Relaxed structures from a DFT study of Cl at the asymmetric 52.2° grain boundary (3 -4 0)/(2 -11 10) (Σ75) in CsCl-type NiAl

They can include metastable forms and reference structures, such as a clean host or a free molecule. Learned potentials proposed many of the starting structures, and made any amorphous part.

A form of the boundary (Al155Cl8Ni155), relaxed in r2SCAN:
318
Lattice="8.5913 0 0.0037 -2.8638 14.3188 -0.0018 0.3214 -5.4657 32.0995" pbc="T T T"
Al 0 0 0
Al 5.729 0 0.008
Ni -1.431 12.336 0.412
Ni 1.422 12.318 0.407
Ni 4.297 12.328 0.401
Al -0.012 10.329 0.642
Al 2.863 10.33 0.648
Al 5.729 10.334 0.664
Ni -1.444 8.285 0.864
Ni 1.434 8.282 0.865
Ni 4.299 8.29 0.869
Al 0.003 6.275 1.102
Al 2.852 6.268 1.096
Al 5.736 6.276 1.109
Ni 1.423 4.248 1.329
Ni 4.312 4.241 1.34
Ni 7.164 4.267 1.339
Al -0.013 2.254 1.641
Al 2.875 2.255 1.65
Al 5.739 2.255 1.668
Ni 4.296 0.275 2.04
Ni 1.432 0.285 2.057
Ni 7.165 0.267 2.073
Al 0.001 12.62 2.448
Al 2.842 12.619 2.422
Al 5.741 12.615 2.428
Ni 1.408 10.605 2.64
Ni -1.416 10.617 2.683
Ni 4.284 10.625 2.677
Al -0.018 8.575 2.791
Al 2.886 8.593 2.819
Al 5.707 8.604 2.84
Ni 4.264 6.532 3.041
Ni 1.417 6.558 3.097
Ni 7.202 6.562 3.098
Al 0.004 4.542 3.316
Al 2.874 4.525 3.3
Al 5.736 4.56 3.329
Ni 1.414 2.539 3.63
Ni 4.311 2.543 3.709
Ni 7.187 2.56 3.711
Al 0.006 0.558 4.113
Al 2.86 0.569 4.091
Al 5.751 0.566 4.091
Ni 4.281 12.894 4.453
Ni 1.417 8.872 4.644
Ni -1.39 12.918 4.558
Ni 1.398 12.932 4.572
Ni -1.429 8.834 4.726
Al 2.805 10.907 4.664
Al 5.749 10.922 4.684
Al -0.014 10.865 4.754
Al 5.661 6.87 4.93
Ni 4.27 8.93 4.873
Al 2.87 6.866 5.014
Ni 1.471 4.808 5.206
Al 0.136 6.87 5.212
Ni 4.238 4.862 5.336
Ni 7.219 4.886 5.281
Al 5.755 2.978 5.611
Al 2.811 2.842 5.664
Al 0.047 2.919 5.75
Ni 4.303 0.899 5.994
Ni 1.391 0.89 6.106
Ni 7.304 0.839 6.181
Al 2.902 13.132 6.541
Al 5.647 13.09 6.522
Ni 4.161 10.991 6.631
Ni -1.547 7.185 6.725
Al 2.494 8.909 6.703
Ni -0.006 9.102 6.712
Ni 1.418 11.151 6.726
Al 2.934 -0.938 6.798
Al 5.891 9.27 6.769
Ni -1.308 11.371 6.797
Ni 4.353 7.216 6.95
Al 2.666 5.263 7.21
Al 5.788 5.334 7.164
Cl 5.642 1.915 7.671
Al 0.361 0.9 8.334
Al 0.151 7.348 8.384
Ni 2.485 7.067 8.602
Cl 2.998 3.457 8.65
Al 4.054 8.865 8.737
Al 2.995 11.438 8.746
Ni 7.341 -0.957 8.818
Ni 6.326 8.085 8.785
Ni 1.534 9.499 8.791
Al -0.792 10.072 8.753
Ni 5.478 10.828 8.773
Ni 0.641 12.087 8.94
Al -1.683 12.735 8.968
Al 4.967 -0.171 9.146
Ni 2.613 0.288 9.196
Cl 5.976 4.499 9.186
Cl -0.121 2.841 9.295
Al 2.991 5.289 10.114
Al 6.864 6.399 10.318
Ni 0.707 6.106 10.368
Ni 4.442 7.31 10.527
Ni -0.367 8.56 10.622
Al 2.057 8.036 10.651
Al 5.864 9.317 10.725
Ni 3.478 10.03 10.757
Al 1.085 10.625 10.869
Ni -1.282 11.26 10.887
Al 4.956 12.003 10.887
Ni 5.449 -1.72 10.987
Ni 0.635 -0.252 10.97
Al 3.035 -1.044 11.106
Al 6.878 0.328 11.121
Ni 4.507 0.946 11.367
Al 2.16 1.63 11.394
Ni -0.336 2.358 11.607
Al 5.857 3.004 11.737
Ni 3.481 3.661 11.993
Al 1.112 4.333 11.971
Ni -1.216 5 12.21
Al 4.947 5.611 12.195
Ni 2.592 6.316 12.324
Al 0.157 7.012 12.472
Ni 6.343 7.621 12.451
Al 3.964 8.385 12.612
Ni 1.541 9.05 12.736
Al -0.833 9.681 12.764
Ni 5.39 10.407 12.816
Al 3.01 11.047 12.913
Al 1.109 -1.927 13.009
Ni 0.603 11.693 13.004
Ni 7.337 -1.278 13.081
Al 4.959 -0.649 13.19
Ni 2.597 0.011 13.318
Al 0.209 0.691 13.314
Ni 6.419 1.314 13.427
Al 4.03 1.985 13.622
Ni 1.641 2.654 13.678
Al -0.753 3.324 13.843
Ni 5.441 4.029 13.976
Al 3.028 4.703 14.112
Ni 0.637 5.381 14.216
Al 6.827 6.073 14.318
Ni 4.422 6.738 14.365
Al 2.051 7.41 14.497
Ni -0.348 8.1 14.606
Al 5.863 8.747 14.657
Ni 3.491 9.432 14.755
Al 1.096 10.089 14.855
Ni -1.285 10.75 14.922
Al 4.94 11.414 14.99
Ni 5.418 -2.25 15.085
Al 3.037 -1.59 15.166
Ni 0.672 -0.925 15.222
Al 6.886 -0.271 15.298
Ni 4.503 0.374 15.427
Al 2.115 1.065 15.519
Ni -0.255 1.7 15.594
Al 5.943 2.378 15.698
Ni 3.576 3.061 15.831
Al 1.142 3.722 15.932
Ni -1.264 4.426 16.05
Al 4.921 5.13 16.167
Ni 2.487 5.791 16.268
Al 0.12 6.473 16.401
Ni 6.318 7.152 16.505
Al 3.948 7.787 16.58
Ni 1.56 8.478 16.672
Al -0.823 9.123 16.801
Ni 5.391 9.776 16.877
Al 3.026 10.442 16.934
Ni 0.645 11.101 17.014
Al 1.123 -2.562 17.109
Ni 7.347 -1.898 17.177
Al 4.967 -1.237 17.244
Ni 2.572 -0.58 17.344
Al 0.2 0.105 17.443
Ni 6.411 0.752 17.493
Al 4.012 1.442 17.602
Ni 1.641 2.114 17.734
Al -0.764 2.779 17.781
Ni 5.425 3.471 17.883
Al 3.035 4.149 17.987
Ni 0.621 4.823 18.123
Al 6.816 5.528 18.256
Ni 4.422 6.197 18.421
Al 2.033 6.867 18.477
Ni -0.356 7.538 18.673
Al 5.853 8.161 18.785
Ni 3.466 8.84 18.781
Al 1.104 9.5 18.909
Ni -1.275 10.13 19.018
Ni 5.46 -2.841 19.095
Al 4.954 10.779 19.09
Al 3.053 -2.196 19.186
Ni 0.673 -1.555 19.284
Al 6.896 -0.829 19.336
Ni 4.522 -0.198 19.363
Al 2.099 0.467 19.487
Ni -0.28 1.231 19.648
Al 5.906 1.84 19.627
Ni 3.471 2.536 19.775
Al 1.116 3.241 19.904
Ni 7.279 3.852 19.889
Al 4.951 4.519 20.129
Ni 2.582 5.19 20.106
Al 0.206 5.847 20.363
Ni 6.399 6.493 20.492
Al 3.903 7.221 20.705
Ni 1.556 7.906 20.732
Al -0.815 8.523 20.978
Al 3.028 9.895 20.993
Ni 5.428 9.104 21.129
Ni 0.614 10.572 21.113
Al 1.107 -3.151 21.212
Ni 7.345 -2.408 21.212
Al 4.978 -1.774 21.23
Ni 2.584 -1.178 21.342
Al 0.199 -0.465 21.374
Al 4.006 0.816 21.448
Ni 6.43 0.291 21.477
Ni 1.621 1.542 21.572
Ni 5.356 2.746 21.731
Al -0.801 2.453 21.781
Al 3.072 3.563 21.985
Cl 6.184 6.011 22.804
Cl 0.086 4.353 22.913
Ni 3.449 8.563 22.903
Al 1.096 9.023 22.953
Al 7.745 -3.883 23.131
Ni 5.422 -3.235 23.159
Ni 0.584 -1.976 23.326
Al 6.855 -1.221 23.346
Ni 4.529 -0.648 23.308
Ni -0.263 0.767 23.314
Ni -1.278 9.809 23.281
Al 3.067 -2.586 23.353
Al 2.009 -0.013 23.362
Cl 3.064 5.395 23.449
Ni 3.578 1.785 23.497
Al 5.911 1.504 23.715
Al 5.702 7.952 23.765
Cl 0.421 6.936 24.429
Al 0.274 3.518 24.936
Al 3.397 3.589 24.889
Ni 1.71 1.636 25.149
Ni 7.37 -2.519 25.302
Al 0.172 -0.418 25.33
Al 3.129 9.79 25.302
Ni 4.645 -2.299 25.373
Ni 6.068 -0.25 25.387
Al 3.569 -0.057 25.396
Ni 7.61 1.667 25.374
Ni 1.902 -2.139 25.468
Al 3.161 -4.28 25.558
Al 0.416 -4.238 25.577
Ni -1.241 8.012 25.918
Ni 4.671 7.962 25.994
Ni 1.76 7.953 26.105
Al 6.015 5.933 26.349
Al 3.252 6.01 26.435
Al 0.308 5.874 26.488
Ni -1.156 3.966 26.818
Ni 1.824 3.99 26.763
Al 5.927 1.982 26.887
Ni 4.592 4.044 26.893
Al 3.193 1.986 27.085
Ni 1.793 -0.079 27.226
Al 0.401 1.982 27.17
Al 6.076 -2.013 27.345
Al 0.314 -2.071 27.415
Al 3.258 -2.055 27.435
Ni 7.492 0.018 27.373
Ni 4.665 -4.081 27.527
Ni 7.453 -4.066 27.541
Ni 4.645 -0.02 27.455
Ni 1.781 -4.042 27.647
Al 0.312 8.285 28.008
Al 3.203 8.282 28.009
Al 6.057 8.294 27.986
Ni -1.124 6.292 28.388
Ni 1.752 6.309 28.39
Ni 4.649 6.312 28.469
Al 0.327 4.292 28.77
Al 3.188 4.327 28.799
Al 6.058 4.309 28.783
Ni -1.139 2.289 29.001
Ni 4.645 2.293 29.002
Ni 1.799 2.32 29.058
Al 0.356 0.248 29.259
Al 3.176 0.259 29.28
Al 6.081 0.277 29.308
Ni 1.779 -1.774 29.422
Ni 7.479 -1.765 29.416
Ni 4.655 -1.753 29.459
Al 0.321 -3.763 29.671
Al 3.22 -3.767 29.677
Al 6.062 -3.769 29.651
Ni -1.102 8.585 30.027
Ni 4.631 8.566 30.042
Ni 1.767 8.577 30.059
Al 0.323 6.597 30.432
Al 3.187 6.597 30.449
Al 6.076 6.598 30.459
Ni -1.101 4.585 30.76
Ni 1.751 4.611 30.759
Ni 4.64 4.604 30.77
Al 0.326 2.576 30.99
Al 3.211 2.584 31.003
Al 6.059 2.577 30.997
Ni 1.764 0.561 31.23
Ni 4.629 0.57 31.234
Ni 7.507 0.567 31.235
Al 0.334 -1.482 31.436
Al 3.2 -1.478 31.451
Al 6.075 -1.477 31.457
Ni 1.766 -3.476 31.698
Ni 4.641 -3.466 31.693
Ni 7.493 -3.484 31.688
Al 0.334 8.852 32.092

A form of the boundary (Al157Cl8Ni157), relaxed in r2SCAN:
322
Lattice="8.5913 0 -0.0091 -2.8638 14.3188 -0.0039 2.0825 -5.1541 32.5066" pbc="T T T"
Al 0 0 0
Al 2.866 0 0.02
Ni -1.426 12.324 0.419
Ni 1.442 12.324 0.393
Ni 4.293 12.32 0.396
Al 0.016 10.331 0.613
Al 2.867 10.333 0.619
Al 5.728 10.319 0.64
Ni 1.456 8.303 0.825
Ni -1.44 8.3 0.867
Ni 4.296 8.288 0.865
Al 0.02 6.294 1.115
Al 2.828 6.283 1.132
Al 5.742 6.289 1.12
Ni 1.424 4.278 1.371
Ni 4.296 4.284 1.424
Ni 7.15 4.303 1.36
Al -0.024 2.293 1.631
Al 5.722 2.299 1.645
Al 2.863 2.285 1.674
Ni 1.41 0.306 2.014
Ni 4.311 0.297 2.009
Ni 7.14 0.325 1.97
Al -0.001 12.615 2.419
Al 2.883 12.622 2.413
Al 5.713 12.623 2.413
Ni -1.425 10.637 2.629
Ni 1.442 10.646 2.657
Ni 4.311 10.629 2.667
Al 0.045 8.612 2.759
Al 2.879 8.623 2.81
Al 5.707 8.54 2.883
Ni 4.253 6.549 3.015
Ni 7.257 6.587 3.068
Ni 1.397 6.557 3.216
Al -0.021 4.575 3.361
Al 2.84 4.563 3.399
Al 5.749 4.657 3.441
Ni 1.336 2.572 3.667
Ni 4.37 2.608 3.705
Ni 7.118 2.603 3.693
Al 2.833 0.529 3.969
Al 5.724 0.534 4.009
Al 8.554 0.541 3.973
Ni -1.481 12.893 4.518
Ni 1.452 12.885 4.494
Ni -1.357 8.973 4.62
Ni 4.307 12.883 4.565
Ni 1.454 8.847 4.704
Al 0.054 10.88 4.749
Al 2.878 10.916 4.717
Al 5.735 10.903 4.703
Ni 4.269 8.955 4.838
Al 3.006 6.928 4.96
Ni 5.754 6.932 4.95
Al -0.146 7.017 5.168
Al 2.819 2.759 5.488
Al -0.072 2.798 5.636
Al 5.738 2.685 5.741
Ni 4.168 0.829 5.907
Ni 7.215 0.728 5.964
Ni 1.357 0.808 5.984
Cl 5.493 5.363 6.512
Al 0.007 13.131 6.534
Al 6.069 8.813 6.589
Al 5.657 -1.054 6.687
Cl -0.008 4.892 6.709
Ni 0.056 8.979 6.749
Al 2.669 9.021 6.716
Ni -1.397 11.089 6.671
Ni 4.383 10.775 6.843
Ni 1.489 11.197 6.772
Al 5.684 13 6.831
Cl 2.801 6.636 7.233
Cl 2.827 3.819 7.472
Ni 5.571 1.429 7.819
Al 2.753 1.465 7.843
Ni 7.106 3.388 7.796
Al 8.394 1.279 7.92
Al 6.007 6.337 8.465
Al 0.889 7.717 8.566
Ni 7.079 8.42 8.703
Al -0.042 10.498 8.706
Al 4.708 9.17 8.798
Ni 2.338 9.865 8.853
Ni 6.154 11.182 8.95
Al 3.795 11.807 9.004
Ni 1.409 12.504 9.009
Al 1.918 -1.046 9.239
Ni 8.152 -0.62 9.441
Al 5.844 0.011 9.598
Ni 3.604 0.749 9.785
Ni 1.165 1.389 9.788
Al 4.962 2.762 9.76
Ni 7.26 2.032 9.876
Al 0.122 4.003 9.949
Ni 2.544 3.404 10.034
Ni 6.316 4.728 10.168
Al 3.883 5.435 10.261
Ni 1.488 6.087 10.434
Al -0.841 6.732 10.438
Ni 5.315 7.431 10.485
Al 2.886 8.109 10.552
Ni 0.485 8.827 10.679
Al 6.694 9.508 10.801
Ni 4.282 10.176 10.92
Al 1.913 10.84 10.982
Ni -0.451 11.482 10.965
Al 5.805 12.111 11.204
Ni 6.323 -1.565 11.344
Al 3.916 -0.923 11.409
Ni 1.551 -0.241 11.562
Al 7.785 0.464 11.598
Ni 5.361 1.124 11.739
Al 2.929 1.804 11.788
Ni 0.552 2.484 11.903
Al 6.777 3.128 11.988
Ni 4.409 3.785 12.02
Al 2.003 4.468 12.149
Ni -0.393 5.128 12.224
Al 5.802 5.816 12.324
Ni 3.41 6.531 12.411
Al 1.011 7.178 12.529
Ni 7.202 7.847 12.588
Al 4.824 8.509 12.697
Ni 2.437 9.177 12.787
Al 0.055 9.85 12.884
Ni 6.263 10.488 13.024
Al 3.894 11.152 13.141
Ni 1.538 11.823 13.211
Al 2 -1.846 13.292
Ni 8.211 -1.164 13.41
Al 5.819 -0.494 13.514
Ni 3.431 0.173 13.594
Al 1.034 0.853 13.705
Ni 7.219 1.501 13.788
Al 4.842 2.197 13.886
Ni 2.454 2.864 13.963
Al 0.069 3.521 14.066
Ni 6.279 4.209 14.144
Al 3.888 4.864 14.226
Ni 1.492 5.53 14.344
Al 7.703 6.203 14.417
Ni 5.303 6.871 14.502
Al 2.926 7.537 14.615
Ni 0.541 8.202 14.72
Al 6.754 8.866 14.814
Ni 4.376 9.526 14.933
Al 1.984 10.197 15.004
Ni -0.393 10.873 15.104
Al 5.805 11.541 15.213
Ni 6.283 -2.108 15.323
Al 3.891 -1.44 15.395
Ni 1.504 -0.773 15.497
Al 7.709 -0.103 15.598
Ni 5.305 0.569 15.697
Al 2.927 1.246 15.783
Ni 0.533 1.908 15.891
Al 6.747 2.574 15.972
Ni 4.365 3.249 16.07
Al 1.979 3.903 16.165
Ni 8.184 4.575 16.244
Al 5.796 5.246 16.341
Ni 3.411 5.9 16.436
Al 1.028 6.575 16.534
Ni 7.242 7.241 16.615
Al 4.849 7.903 16.724
Ni 2.471 8.58 16.809
Al 0.067 9.252 16.908
Ni 6.271 9.922 17.009
Al 3.885 10.589 17.112
Ni 1.492 11.257 17.183
Al 1.971 -2.392 17.294
Ni 8.169 -1.724 17.402
Al 5.792 -1.048 17.502
Ni 3.4 -0.377 17.573
Al 1.022 0.283 17.693
Ni 7.235 0.947 17.786
Al 4.85 1.612 17.891
Ni 2.473 2.278 18.004
Al 0.073 2.946 18.089
Ni 6.284 3.619 18.162
Al 3.887 4.285 18.28
Ni 1.496 4.94 18.363
Al 7.707 5.628 18.441
Ni 5.322 6.285 18.543
Al 2.934 6.952 18.621
Ni 0.557 7.648 18.718
Al 6.742 8.296 18.801
Ni 4.345 8.976 18.912
Al 1.957 9.643 18.993
Ni -0.435 10.313 19.097
Al 5.775 10.995 19.214
Ni 6.238 -2.674 19.295
Al 3.881 -2.003 19.365
Ni 1.513 -1.339 19.482
Al 7.721 -0.701 19.622
Ni 5.339 -0.028 19.72
Al 2.952 0.64 19.809
Ni 0.574 1.302 19.919
Al 6.765 1.971 19.977
Ni 4.366 2.618 20.095
Al 1.974 3.333 20.182
Ni 8.168 4.021 20.283
Al 5.772 4.681 20.358
Ni 3.367 5.364 20.486
Al 0.999 6.021 20.518
Ni 7.223 6.665 20.603
Al 4.847 7.345 20.718
Ni 2.415 8.025 20.767
Al -0.009 8.685 20.909
Ni 6.225 9.39 20.944
Al 3.859 10.072 21.097
Ni 1.453 10.714 21.162
Al 1.97 -2.962 21.302
Ni 8.227 -2.333 21.542
Al 5.863 -1.691 21.525
Ni 3.494 -1.027 21.586
Al 1.082 -0.359 21.705
Ni 7.291 0.322 21.828
Al 4.89 1.04 21.954
Ni 2.461 1.718 22.021
Al 8.617 2.417 22.069
Ni 6.288 3.062 22.072
Al 3.893 3.714 22.246
Ni 1.46 4.421 22.338
Ni 5.231 5.745 22.472
Al 7.654 5.146 22.557
Ni 0.516 7.117 22.631
Al 2.814 6.387 22.746
Ni 6.611 7.76 22.718
Ni 4.172 8.4 22.721
Al 1.932 9.138 22.909
Ni -0.376 9.769 23.065
Al 5.857 10.195 23.267
Ni 6.367 -3.355 23.498
Al 3.981 -2.658 23.502
Ni 1.622 -2.033 23.556
Ni 5.438 -0.716 23.654
Al 3.068 -0.021 23.709
Al 7.817 -1.349 23.8
Ni 0.696 0.729 23.803
Al 6.887 1.432 23.94
Al 1.769 2.812 24.041
Al -0.618 7.87 24.586
Ni 0.669 5.761 24.71
Ni 2.205 7.72 24.687
Al 5.023 7.684 24.664
Cl 4.949 5.33 25.034
Cl 4.975 2.513 25.273
Al 2.092 -3.851 25.675
Ni 6.286 -2.048 25.734
Ni 3.393 -1.626 25.663
Ni 9.173 -1.94 25.835
Al 5.106 0.128 25.791
Ni 7.719 0.17 25.757
Cl 7.783 4.257 25.798
Al 2.119 10.203 25.82
Al 1.707 0.336 25.917
Al 7.769 -3.982 25.972
Cl 2.283 3.786 25.994
Ni 6.419 8.341 26.522
Ni 0.561 8.421 26.542
Ni 3.608 8.32 26.599
Al 2.038 6.464 26.765
Al 7.848 6.351 26.87
Al 4.957 6.39 27.018
Al 7.921 2.132 27.339
Al 4.77 2.221 27.546
Ni 2.021 2.217 27.556
Ni 3.507 0.194 27.668
Al 2.041 -1.754 27.804
Al 4.898 -1.767 27.789
Al 7.721 -1.731 27.758
Ni 6.322 0.302 27.803
Ni 3.469 -3.734 27.941
Ni 9.133 0.176 27.886
Ni 6.324 -3.736 28.012
Ni 9.257 -3.744 27.988
Al -0.779 8.608 28.533
Al 2.052 8.615 28.497
Al 4.943 8.62 28.537
Ni 0.658 6.546 28.813
Ni 3.406 6.541 28.801
Ni 6.44 6.577 28.839
Al 2.027 4.492 29.065
Al 4.936 4.586 29.107
Al 7.797 4.574 29.145
Ni 6.379 2.592 29.29
Ni 0.519 2.562 29.439
Ni 3.523 2.6 29.491
Al 2.069 0.609 29.623
Al 4.897 0.526 29.696
Al 7.731 0.537 29.747
Ni 3.464 -1.48 29.839
Ni 6.334 -1.497 29.849
Ni 9.201 -1.488 29.878
Al 2.062 -3.474 30.094
Al 4.893 -3.473 30.093
Al 7.776 -3.466 30.088
Ni 0.636 8.824 30.536
Ni 6.366 8.843 30.493
Ni 3.465 8.852 30.497
Al 4.913 6.864 30.832
Al 2.054 6.85 30.861
Al 7.8 6.856 30.876
Ni 0.626 4.846 31.146
Ni 3.48 4.865 31.082
Ni 6.352 4.871 31.136
Al 2.033 2.86 31.386
Al 4.947 2.866 31.375
Al 7.756 2.855 31.391
Ni 9.216 0.849 31.639
Ni 3.479 0.861 31.641
Ni 6.32 0.846 31.681
Al 2.047 -1.17 31.866
Al 4.909 -1.184 31.887
Al 7.76 -1.181 31.893
Ni 3.483 -3.171 32.11
Ni 6.334 -3.175 32.113
Ni 9.202 -3.175 32.087
Al 4.909 9.149 32.487
